Relaxed point defects in CaSi2O5 (P-1)

Each is one defect in a periodic cell, named by the atoms that it adds and removes. Nearby atoms may have rearranged, and its site needn't be the most stable one. Unless it was free, the lattice is the bulk crystal's, which may come from another functional.

One interstitial Co atom (Ca16CoO80Si32, charge +3, atomic moments summing to 1.9 μB), loosely relaxed in r2SCAN:
129
Lattice="-6.0627 -4.6685 7.0277 6.9773 -4.6666 7.0018 -4.7489 9.7587 7.0388" pbc="T T T"
O 0.383 -0.438 1.64
O -1.667 0.936 2.584
Si -0.567 -0.199 2.944
O -1.827 3.291 2.955
O -1.185 -1.719 3.117
O 0.185 0.153 4.297
Ca -1.319 2.045 4.81
O 3.971 -2.85 5.205
O -2.346 -2.782 5.188
O -1.952 4.346 5.219
Si -3.888 0.153 5.407
Ca -0.059 -1.732 5.521
Si -3.904 -2.738 5.748
O -2.319 0.246 6.15
O -4.474 -1.324 6.235
O 2.117 -1.33 6.349
O -3.849 5.856 6.336
Si 3.052 -2.646 6.531
O -4.795 0.979 6.529
Si -2.901 4.534 6.53
O 1.727 0.997 6.554
O -4.215 8.194 6.596
O -3.873 -3.925 6.839
O 2.179 -3.961 6.919
O -3.733 3.211 6.904
Si 1.101 2.563 7.023
Co -1.96 -3.586 7.104
O -0.581 1.855 7.121
O -0.184 -3.151 7.477
Si -1.412 0.523 7.52
O -0.367 -0.734 7.798
O 3.946 -2.405 7.877
O -2.02 4.865 7.882
O -2.349 -2.251 8.149
Ca -4.589 -0.371 8.463
Ca 1.866 -0.192 8.503
Ca -4.092 6.89 8.548
Si 5.499 -2.275 8.587
Si -0.478 4.938 8.573
O 0.814 -5.154 8.679
O -5.072 2.013 8.707
O 1.441 2.105 8.725
O -2.37 0.696 8.83
Si -0.71 -2.14 8.883
Ca 2.965 -4.234 9.202
Ca -3.025 3.038 9.244
Ca -3.666 -4.07 9.321
O 1.136 -2.187 9.619
O -7.117 3.467 9.598
O -0.631 3.518 9.602
O -1.101 -3.677 9.724
O -5.077 -2.239 9.754
O -4.475 4.971 9.768
O -0.744 5.885 9.948
Si -0.121 -4.936 10.021
Si -6.081 2.237 9.964
Si 0.439 2.347 9.996
O -7.241 5.856 9.985
O -1.275 -1.264 10.153
O -0.91 -6.349 10.267
O -6.83 0.835 10.299
O -0.261 0.922 10.334
Si -7.489 7.477 10.421
Si -2.593 -6.981 10.517
Si 4.568 0.173 10.51
Si -1.91 0.256 10.584
O 2.88 -0.528 10.663
O -3.562 -0.417 10.807
O -2.941 6.803 10.818
O 3.549 -5.516 11.044
Si 2.082 -1.915 10.97
O -3.118 -5.425 11.107
Si -4.283 -1.848 11.098
O -2.507 1.792 11.089
Si -3.648 5.348 11.083
O 0.769 -4.652 11.319
O 3.134 -3.142 11.283
O -5.288 2.632 11.31
O 1.232 2.762 11.334
O -3.231 -3.05 11.476
O -2.626 4.142 11.474
Ca -6.676 4.445 11.692
Ca -0.312 4.567 11.778
Ca -0.923 -2.601 11.933
O 1.185 -1.673 12.3
O -1.427 -0.222 12.315
O -5.299 -1.633 12.36
O -4.626 5.576 12.39
Si -3.389 -4.492 12.484
Ca -5.67 0.701 12.529
Ca 0.868 0.712 12.504
Si -9.359 2.638 12.493
Si -2.815 2.672 12.459
Ca 0.071 -6.462 12.564
O -1.825 -4.474 13.174
O -7.8 2.754 13.176
O -1.272 2.759 13.175
O -3.383 1.211 13.347
Si -2.425 -0.093 13.585
O -3.737 3.512 13.574
O -3.259 -1.422 13.948
Si 1.573 -2.152 14.016
Si -4.148 5.072 14.026
O -6.071 4.408 14.127
Si 1.964 4.956 14.084
O -0.12 -2.839 14.158
O 0.372 4.38 14.243
O 0.379 -7.818 14.48
Si -0.954 -4.157 14.548
O 0.966 -0.586 14.474
O -5.556 -0.53 14.522
Si -0.412 2.993 14.522
Si -6.955 3.056 14.531
O 0.579 1.731 14.726
O -5.97 1.786 14.724
O -0.013 -5.48 14.752
O -1.544 0.201 14.945
Ca -3.759 2.219 15.494
Si 0.026 0.228 15.574
O -1.95 -3.97 15.821
O -1.321 3.175 15.881
O -7.852 3.304 15.857
Ca -2.531 -1.624 16.274
O -3.893 0.401 16.783
O -2.104 -2.957 18.109
Si -3.256 0.552 18.213
O -2.446 2.021 18.345
O -2.169 -0.604 18.501
O -4.285 0.799 19.449

One interstitial Co atom (Ca16CoO80Si32, charge +1, atomic moments summing to 1.9 μB), loosely relaxed in r2SCAN:
129
Lattice="-6.0627 -4.6685 7.0277 6.9773 -4.6666 7.0018 -4.7489 9.7587 7.0388" pbc="T T T"
O 0.359 -0.453 1.704
O -1.714 0.951 2.573
O -1.915 3.302 2.933
Si -0.667 -0.236 2.958
O -1.352 -1.7 3.222
Si -3.015 -2.316 3.507
Si 3.478 -2.314 3.509
O 0.11 0.145 4.305
Ca -1.287 2.031 4.748
O -2.516 -2.825 5.223
O 3.986 -2.825 5.207
O -2.009 4.312 5.205
Ca -0.159 -1.835 5.479
Si -3.866 0.17 5.456
O -2.326 0.28 6.152
O -4.43 -1.331 6.309
O 2.089 -1.324 6.313
O -3.808 5.873 6.359
Si 3.011 -2.659 6.507
Si -3.488 -2.65 6.525
O 1.693 1.005 6.532
Si -2.91 4.531 6.55
O -4.834 0.981 6.567
O -4.156 8.204 6.587
O -4.332 -3.969 6.917
O 2.158 -3.976 6.882
Si -6.038 -4.641 7.043
O -3.742 3.225 6.974
O -0.571 1.889 7.11
O -0.123 -3.11 7.444
Si -1.408 0.555 7.477
O -0.496 -0.786 7.669
O -1.911 4.828 7.821
O 3.894 -2.378 7.855
O -2.619 -2.333 7.883
Si -1.058 -2.292 8.543
Ca -4.731 -0.326 8.473
Ca 1.74 -0.296 8.506
Si 5.422 -2.27 8.561
Si -0.398 4.947 8.621
Ca -4.104 6.934 8.56
O 0.794 -5.158 8.697
O 1.482 2.095 8.694
O -2.332 0.719 8.818
O -5.103 2.056 8.778
Ca 2.864 -4.149 9.241
Ca -2.901 3.076 9.206
Ca -3.655 -4.111 9.28
O -1.26 -3.735 9.558
O -7.218 3.508 9.562
O -0.566 3.492 9.605
O 1.446 -2.271 9.709
O -4.317 4.924 9.724
O -5.046 -2.176 9.766
O -1.29 -1.381 9.939
Si -6.247 2.277 9.93
Si -0.222 -4.928 9.959
Si 0.493 2.303 9.974
O -7.218 5.865 9.975
O -0.771 5.854 9.979
O -0.929 -6.376 10.248
O -6.898 0.821 10.239
O -0.118 0.792 10.208
Si -1.734 0.171 10.481
Si 4.5 0.198 10.483
O -3.454 -0.392 10.793
O 2.863 -0.4 10.767
O -2.935 6.819 10.844
O -3.118 -5.407 11.096
O 3.426 -5.417 11.079
Si 2.213 -1.879 11.057
Si -4.252 -1.82 11.105
O -2.205 1.775 11.072
Si -3.585 5.335 11.085
Co -4.125 1.459 11.25
O 0.563 -4.545 11.303
O 1.245 2.683 11.332
O -5.552 2.653 11.356
O 3.274 -3.052 11.452
O -3.223 -3.029 11.47
O -2.52 4.151 11.471
Ca -0.826 -2.67 11.79
Ca -6.747 4.615 11.839
Ca -0.127 4.603 11.804
O -1.339 -0.321 12.235
O 1.226 -1.649 12.344
O -4.625 5.523 12.333
O -5.274 -1.554 12.354
Ca 0.235 -6.464 12.542
Si -3.412 -4.495 12.479
Ca 0.938 0.728 12.534
Si -9.293 2.702 12.511
Si -2.672 2.76 12.503
Ca -6.105 0.709 12.734
O -1.864 -4.415 13.162
O -3.293 1.195 13.246
O -7.736 2.737 13.219
O -1.157 2.824 13.194
Si -2.354 -0.127 13.507
O -3.669 3.523 13.597
O -3.21 -1.429 13.908
Si -4.924 -2.09 14.038
Si 1.547 -2.124 14.036
Si -4.281 5.083 14.041
O -5.995 4.396 14.147
O -0.145 -2.806 14.173
O 0.554 4.437 14.168
O 0.362 -7.735 14.514
Si -1.016 -4.119 14.533
O 0.966 -0.552 14.507
O -5.484 -0.523 14.549
Si -6.86 3.108 14.576
Si -0.29 3.122 14.552
O -0.075 -5.435 14.746
O 0.619 1.779 14.738
O -5.913 1.792 14.809
O -1.535 0.256 14.88
Ca -3.594 2.224 15.534
Si 0.01 0.301 15.577
O -2.023 -3.943 15.81
O -1.28 3.281 15.839
O -7.84 3.285 15.865
Ca -2.569 -1.573 16.28
O -3.967 0.315 16.795
O -2.435 2.131 17.811
O -2.046 -2.887 18.126
Si -3.148 0.695 18.121
O -2.118 -0.515 18.504
O -4.146 0.936 19.393

One interstitial Co atom (Ca16CoO80Si32, charge -1), loosely relaxed in r2SCAN:
129
Lattice="-6.0627 -4.6685 7.0277 6.9773 -4.6666 7.0018 -4.7489 9.7587 7.0388" pbc="T T T"
O 0.344 -0.49 1.681
O -1.706 0.951 2.55
Si -0.672 -0.25 2.944
O -1.776 3.315 2.925
O -1.379 -1.698 3.221
Si -3.031 -2.327 3.515
O 0.104 0.137 4.287
Ca -1.374 2.024 4.777
O 4.009 -2.856 5.181
O -2.533 -2.834 5.215
O -1.814 4.373 5.269
Si -3.916 0.198 5.433
Ca -0.213 -1.794 5.537
O -2.375 0.314 6.127
O 2.101 -1.355 6.249
O -4.44 -1.348 6.312
O -3.763 5.855 6.331
Si -3.497 -2.666 6.528
Si 3.037 -2.672 6.484
O 1.67 0.965 6.509
Si -2.823 4.534 6.545
O -4.832 0.962 6.607
O -4.179 8.173 6.557
O -4.353 -3.998 6.88
O 2.181 -3.977 6.88
Si 0.462 -4.651 7.008
Si 1.072 2.511 7.013
O -3.644 3.214 6.971
O -0.628 1.872 7.141
Si -5.366 2.546 7.069
O -0.162 -3.128 7.413
Si -1.517 0.573 7.505
O -0.624 -0.766 7.653
O 3.963 -2.334 7.793
O -2.613 -2.413 7.875
O -1.965 4.872 7.909
Ca 2.168 -0.275 8.382
Si 5.474 -2.266 8.543
Ca -4.738 -0.305 8.526
Ca -4.076 6.895 8.519
Si -1.036 -2.306 8.596
Si -0.417 4.924 8.581
O 0.798 -5.112 8.714
O 1.43 2.017 8.701
O -2.5 0.78 8.806
O -5.06 2.068 8.764
Ca 2.926 -4.163 9.231
Ca -3.645 -4.141 9.249
Ca -2.998 3.096 9.273
O 1.799 -2.259 9.425
O -1.323 -3.769 9.58
O -7.12 3.486 9.638
O -0.604 3.462 9.596
O -5.036 -2.252 9.719
O -4.375 4.973 9.748
Co 0.312 -1.098 9.815
Si -0.23 -4.904 9.972
O -1.685 -1.299 9.978
Si 0.412 2.229 9.959
Si -6.071 2.3 10.029
O -0.697 5.839 9.965
O -7.241 5.857 9.988
O -0.88 -6.393 10.236
O -6.736 0.833 10.316
O -0.386 0.816 10.27
Si -8.387 0.204 10.58
Si -2.088 0.257 10.571
O -2.894 6.804 10.797
O 3.062 -0.421 10.852
O -3.738 -0.333 10.894
Si 2.107 -1.777 10.988
O -3.067 -5.421 11.079
O 3.402 -5.431 11.076
Si -4.314 -1.87 11.094
O -2.544 1.816 11.125
Si -3.595 5.357 11.091
O 0.54 -4.511 11.322
O 1.208 2.595 11.299
O 3.148 -3.06 11.415
O -5.304 2.698 11.377
O -3.246 -3.049 11.464
O -2.554 4.167 11.494
Ca -0.822 -2.556 11.795
Ca -0.159 4.541 11.778
Ca -6.701 4.586 11.832
O -1.498 -0.264 12.262
O -4.618 5.571 12.338
Si -3.403 -4.501 12.45
O -5.339 -1.684 12.353
Ca 0.269 -6.485 12.518
O 1.304 -1.636 12.454
Ca -5.569 0.702 12.54
Ca 0.903 0.66 12.53
Si -9.262 2.687 12.505
Si -2.761 2.725 12.516
O -1.884 -4.408 13.213
O -7.734 2.796 13.208
O -1.205 2.788 13.173
O -3.323 1.23 13.407
Si -2.422 -0.119 13.593
O -3.7 3.542 13.607
O -3.276 -1.439 13.951
O 0.526 4.406 14.146
Si -10.798 5.085 14.053
O -0.117 -2.772 14.158
O -5.982 4.383 14.152
O 0.371 -7.764 14.484
Si -0.939 -4.096 14.519
O -5.539 -0.572 14.515
Si -6.836 3.08 14.546
Si -0.328 3.088 14.53
O 1.035 -0.539 14.561
O -0.018 -5.432 14.708
O -5.907 1.752 14.746
O 0.596 1.762 14.74
O -1.503 0.146 14.923
Si 0.038 0.264 15.618
Ca -3.66 2.277 15.583
O -1.306 3.25 15.829
O -1.856 -3.903 15.858
O -7.801 3.256 15.852
Ca -2.552 -1.62 16.306
O -3.936 0.291 16.759
Si -7.298 2.753 17.554
O -2.465 2.129 17.829
O -1.951 -2.88 18.133
Si -3.153 0.671 18.104
O -2.12 -0.526 18.491
O -4.175 0.893 19.362

One interstitial Co atom (Ca16CoO80Si32, atomic moments summing to 1 μB), loosely relaxed in r2SCAN:
129
Lattice="-6.0627 -4.6685 7.0277 6.9773 -4.6666 7.0018 -4.7489 9.7587 7.0388" pbc="T T T"
O 0.346 -0.467 1.695
O -1.715 0.949 2.566
O -1.882 3.305 2.924
Si -0.677 -0.245 2.952
O -1.365 -1.704 3.226
Si 3.463 -2.329 3.504
O 0.105 0.138 4.297
Ca -1.287 2.036 4.75
O -2.527 -2.828 5.224
O 3.97 -2.833 5.203
O -1.967 4.329 5.198
Si -3.872 0.163 5.442
Ca -0.173 -1.848 5.474
O -2.33 0.273 6.138
O -4.433 -1.336 6.314
O 2.074 -1.331 6.309
O -3.805 5.862 6.342
Si -3.502 -2.659 6.525
Si 3.003 -2.659 6.508
O -4.856 0.972 6.518
O 1.693 0.994 6.535
Si -2.893 4.525 6.531
O -4.173 8.189 6.578
O -4.35 -3.979 6.909
O 2.149 -3.969 6.892
O -3.722 3.208 6.911
Si -6.06 -4.66 7.031
O -0.569 1.871 7.11
O -0.134 -3.115 7.446
Si -1.414 0.543 7.469
O -0.505 -0.799 7.664
O 3.895 -2.373 7.85
O -1.934 4.824 7.832
O -2.628 -2.35 7.881
Si -1.072 -2.297 8.542
Ca -4.735 -0.27 8.498
Ca 1.744 -0.291 8.505
Ca -4.107 6.912 8.548
Si 5.426 -2.268 8.55
O -5.13 2.078 8.646
Si -0.419 4.929 8.615
O 0.784 -5.146 8.713
O 1.491 2.091 8.701
O -2.343 0.696 8.801
Ca 2.864 -4.159 9.229
Ca -2.953 3.016 9.21
Ca -3.671 -4.116 9.274
O -1.278 -3.738 9.561
O -7.097 3.494 9.598
O -0.583 3.475 9.598
O 1.46 -2.269 9.689
O -4.361 4.913 9.728
O -5.039 -2.17 9.756
O -1.308 -1.387 9.936
Si -0.239 -4.93 9.963
Si -6.09 2.25 9.973
Si 0.484 2.295 9.97
O -0.771 5.842 9.979
O -7.223 5.857 9.978
O -0.944 -6.38 10.248
O -6.862 0.827 10.222
O -0.122 0.777 10.196
Si -1.756 0.167 10.49
Si 4.545 0.208 10.475
O 2.899 -0.409 10.748
O -3.469 -0.382 10.813
O -2.95 6.799 10.826
Si 2.231 -1.877 11.035
O -3.14 -5.418 11.089
O 3.409 -5.431 11.071
Si -4.253 -1.814 11.102
O -2.208 1.736 11.075
Si -3.605 5.314 11.084
Co -4.141 1.541 11.203
O 0.54 -4.549 11.309
O 1.226 2.677 11.333
O 3.283 -3.061 11.427
O -3.233 -3.038 11.464
O -5.566 2.684 11.47
O -2.541 4.144 11.473
Ca -0.837 -2.672 11.783
Ca -6.76 4.601 11.833
Ca -0.178 4.572 11.81
O -1.344 -0.34 12.246
O 1.225 -1.642 12.304
O -4.636 5.526 12.339
O -5.274 -1.578 12.357
Ca 0.24 -6.476 12.534
Si -3.422 -4.504 12.473
Ca 0.915 0.731 12.53
Si -9.294 2.69 12.507
Si -2.761 2.712 12.506
Ca -6.012 0.701 12.715
O -1.876 -4.439 13.152
O -7.754 2.74 13.228
O -1.197 2.828 13.181
O -3.215 1.2 13.405
Si -2.328 -0.147 13.546
O -3.683 3.538 13.633
O -3.213 -1.447 13.913
Si -4.916 -2.096 14.043
Si 1.536 -2.119 13.991
Si -4.295 5.078 14.048
O -0.174 -2.796 14.104
O -6.014 4.397 14.165
O 0.533 4.421 14.169
O 0.35 -7.748 14.502
Si -1.011 -4.115 14.509
O 0.987 -0.54 14.464
Si -0.322 3.1 14.536
O -5.498 -0.54 14.551
Si -6.87 3.097 14.573
O -0.071 -5.434 14.725
O 0.609 1.773 14.739
O -5.928 1.779 14.807
O -1.482 0.143 14.919
Ca -3.616 2.227 15.542
Si 0.054 0.26 15.598
O -2.002 -3.942 15.799
O -1.296 3.263 15.839
O -7.851 3.271 15.865
Ca -2.509 -1.591 16.278
O -3.955 0.293 16.777
Si -0.798 2.758 17.543
O -2.449 2.118 17.825
O -2.034 -2.893 18.121
Si -3.161 0.675 18.113
O -2.124 -0.527 18.501
O -4.169 0.913 19.38

One interstitial Co atom (Ca16CoO80Si32, charge +2, atomic moments summing to 2.9 μB), loosely relaxed in r2SCAN:
129
Lattice="-6.0627 -4.6685 7.0277 6.9773 -4.6666 7.0018 -4.7489 9.7587 7.0388" pbc="T T T"
O 0.352 -0.459 1.699
O -1.727 0.94 2.568
O -1.907 3.298 2.932
Si -0.675 -0.242 2.953
O -1.354 -1.712 3.209
Si -3.014 -2.323 3.5
Si 3.478 -2.318 3.513
O 0.097 0.138 4.305
Ca -1.305 2.018 4.749
O -2.51 -2.835 5.216
O 3.992 -2.831 5.21
O -1.993 4.308 5.204
Si -3.865 0.162 5.446
Ca -0.161 -1.836 5.476
O -2.335 0.269 6.166
O -4.435 -1.348 6.281
O 2.09 -1.329 6.311
O -3.803 5.87 6.352
Si -3.483 -2.66 6.515
Si 3.008 -2.668 6.505
O 1.68 0.999 6.526
Si -2.901 4.533 6.538
O -4.825 0.974 6.573
O -4.142 8.199 6.59
O -4.327 -3.975 6.916
O 2.151 -3.985 6.874
Si -6.036 -4.65 7.04
O -3.737 3.225 6.97
O -0.587 1.894 7.118
O -0.131 -3.106 7.439
Si -1.414 0.553 7.485
O -0.495 -0.78 7.686
O -1.893 4.832 7.805
O 3.882 -2.379 7.859
O -2.63 -2.319 7.884
Ca -4.774 -0.431 8.394
Si -1.061 -2.291 8.543
Ca 1.769 -0.317 8.49
Si 5.413 -2.287 8.56
Si -0.382 4.955 8.63
Ca -4.105 6.932 8.566
O 0.788 -5.151 8.697
O 1.47 2.069 8.697
O -2.33 0.725 8.842
O -5.054 2.009 8.848
Ca 2.859 -4.154 9.238
Ca -2.848 3.143 9.15
Ca -3.65 -4.141 9.263
O -1.267 -3.729 9.558
O -7.218 3.505 9.579
O -0.556 3.498 9.623
O 1.436 -2.271 9.711
O -4.298 4.912 9.725
O -5.1 -2.228 9.761
O -1.284 -1.379 9.946
Si -6.263 2.28 9.933
Si -0.229 -4.924 9.96
Si 0.509 2.316 9.988
O -7.221 5.853 9.97
O -0.777 5.851 9.986
O -0.928 -6.38 10.238
O -6.855 0.809 10.277
O -0.165 0.846 10.281
Si -1.726 0.158 10.478
Si 4.506 0.184 10.494
O -3.497 -0.461 10.743
O 2.867 -0.406 10.772
Co -4.199 1.282 10.857
O -2.933 6.814 10.86
O -3.11 -5.414 11.099
O 3.433 -5.422 11.07
Si -4.305 -1.888 11.097
Si 2.208 -1.883 11.055
O -2.383 1.806 11.055
Si -3.585 5.332 11.094
O 0.552 -4.544 11.309
O -5.45 2.595 11.346
O 1.291 2.688 11.33
O 3.267 -3.058 11.453
O -3.237 -3.048 11.461
O -2.536 4.134 11.493
Ca -0.834 -2.674 11.796
Ca -6.746 4.615 11.847
Ca -0.123 4.608 11.811
O -1.393 -0.29 12.21
O 1.221 -1.65 12.347
O -4.633 5.514 12.335
O -5.291 -1.556 12.353
Ca 0.228 -6.48 12.527
Si -3.416 -4.506 12.481
Ca 0.947 0.732 12.545
Si -9.287 2.698 12.506
Si -2.675 2.76 12.54
Ca -6.084 0.72 12.769
O -1.87 -4.395 13.172
O -3.356 1.199 13.189
O -7.716 2.728 13.208
O -1.152 2.768 13.179
Si -2.397 -0.11 13.499
O -3.69 3.509 13.598
O -3.227 -1.427 13.904
Si -4.937 -2.103 14.042
Si 1.56 -2.133 14.021
Si -4.291 5.087 14.045
O -0.114 -2.817 14.209
O -6.001 4.397 14.152
O 0.548 4.417 14.152
O 0.352 -7.747 14.506
Si -1.009 -4.125 14.537
O 0.977 -0.576 14.532
Si -0.29 3.105 14.548
O -5.48 -0.53 14.56
Si -6.861 3.106 14.58
O -0.081 -5.45 14.738
O 0.621 1.762 14.734
O -5.906 1.794 14.821
O -1.542 0.258 14.856
Si 0.002 0.301 15.568
Ca -3.609 2.242 15.569
O -1.997 -3.941 15.825
O -1.287 3.268 15.826
O -7.847 3.274 15.865
Ca -2.58 -1.582 16.283
O -3.974 0.313 16.794
O -2.435 2.125 17.807
O -2.019 -2.894 18.124
Si -3.145 0.686 18.12
O -2.113 -0.522 18.498
O -4.141 0.925 19.391

One interstitial Co atom (Ca16CoO80Si32, charge +4, atomic moments summing to 2.9 μB), loosely relaxed in r2SCAN:
129
Lattice="-6.0627 -4.6685 7.0277 6.9773 -4.6666 7.0018 -4.7489 9.7587 7.0388" pbc="T T T"
O 0.351 -0.456 1.626
O -1.684 0.929 2.583
Si -0.587 -0.204 2.935
O -1.816 3.288 2.957
O -1.195 -1.724 3.129
Si 3.47 -2.323 3.496
O 0.203 0.157 4.265
Ca -1.319 2.049 4.814
O 3.975 -2.858 5.209
O -2.317 -2.792 5.248
O -1.949 4.351 5.214
Si -3.886 0.151 5.422
Ca -0.042 -1.73 5.498
Si -3.89 -2.729 5.74
O -2.311 0.228 6.152
O -4.461 -1.334 6.262
O -3.851 5.86 6.327
O 2.119 -1.333 6.359
Si 3.06 -2.645 6.534
O -4.795 0.977 6.535
Si -2.901 4.537 6.522
O 1.723 0.996 6.55
O -4.221 8.198 6.592
O 2.187 -3.962 6.924
O -3.819 -3.91 6.873
O -3.735 3.214 6.891
O -0.575 1.847 7.121
Co -1.997 -3.56 7.187
O -0.18 -3.143 7.472
Si -1.406 0.52 7.523
O -0.362 -0.751 7.81
O 3.942 -2.405 7.886
O -2.026 4.872 7.877
O -2.331 -2.231 8.151
Ca -4.639 -0.33 8.493
Ca 1.903 -0.166 8.496
Ca -4.095 6.875 8.539
Si 5.497 -2.279 8.589
Si -0.483 4.939 8.567
O 0.803 -5.159 8.66
O -5.068 2.029 8.708
O 1.444 2.112 8.72
O -2.37 0.679 8.827
Si -0.56 -2.136 8.938
Ca 2.96 -4.248 9.209
Ca -3.023 3.046 9.236
Ca -3.733 -4.13 9.385
O 1.143 -2.181 9.616
O -7.114 3.479 9.598
O -0.631 3.519 9.593
O -1.079 -3.66 9.712
O -5.047 -2.243 9.736
O -4.492 4.973 9.776
O -0.744 5.886 9.942
Si -0.12 -4.947 10.013
Si -6.079 2.247 9.965
Si 0.438 2.346 9.989
O -7.254 5.862 9.988
O -1.264 -1.275 10.141
O -0.915 -6.349 10.263
O -6.821 0.837 10.286
O -0.262 0.916 10.322
Si -7.498 7.477 10.397
Si 4.58 0.176 10.508
Si -1.911 0.26 10.579
O 2.885 -0.535 10.658
O -3.548 -0.423 10.801
O -2.944 6.805 10.821
Si 2.097 -1.913 10.991
O 3.551 -5.54 11.065
O -3.114 -5.439 11.127
Si -4.272 -1.846 11.096
O -2.509 1.79 11.076
Si -3.651 5.35 11.08
O 0.787 -4.658 11.294
O 3.134 -3.156 11.283
O -5.289 2.644 11.311
O 1.226 2.765 11.33
O -3.231 -3.062 11.472
O -2.633 4.143 11.472
Ca -6.667 4.459 11.694
Ca -0.318 4.561 11.768
Ca -0.952 -2.591 11.97
O 1.17 -1.677 12.294
O -5.296 -1.633 12.35
O -1.431 -0.22 12.306
Si -2.834 2.666 12.443
O -4.619 5.58 12.398
Si -3.383 -4.496 12.497
Ca -5.684 0.709 12.523
Ca 0.866 0.72 12.497
Si -9.362 2.636 12.484
Ca 0.076 -6.466 12.56
O -1.819 -4.478 13.178
O -7.807 2.761 13.178
O -1.295 2.754 13.166
O -3.391 1.209 13.334
Si -2.428 -0.091 13.579
O -3.76 3.511 13.562
O -3.258 -1.424 13.938
Si -4.96 -2.099 14.046
Si 1.574 -2.146 14.018
Si -4.118 5.073 14.013
O -6.118 4.453 14.14
Si 1.928 4.943 14.073
O -0.112 -2.841 14.163
O 0.35 4.376 14.225
O 0.372 -7.828 14.479
O 0.966 -0.579 14.464
O -5.556 -0.522 14.515
Si -0.431 2.984 14.506
Si -6.977 3.06 14.537
Si -0.946 -4.159 14.552
O -0.014 -5.489 14.749
O 0.572 1.736 14.729
O -5.974 1.806 14.723
O -1.548 0.209 14.938
Ca -3.759 2.204 15.482
Si 0.022 0.229 15.567
O -1.944 -3.973 15.822
O -1.326 3.178 15.875
O -7.865 3.311 15.866
Ca -2.527 -1.619 16.267
O -3.893 0.402 16.781
O -2.101 -2.958 18.101
Si -3.259 0.544 18.213
O -2.433 2.007 18.361
O -2.166 -0.603 18.505
O -4.289 0.8 19.445
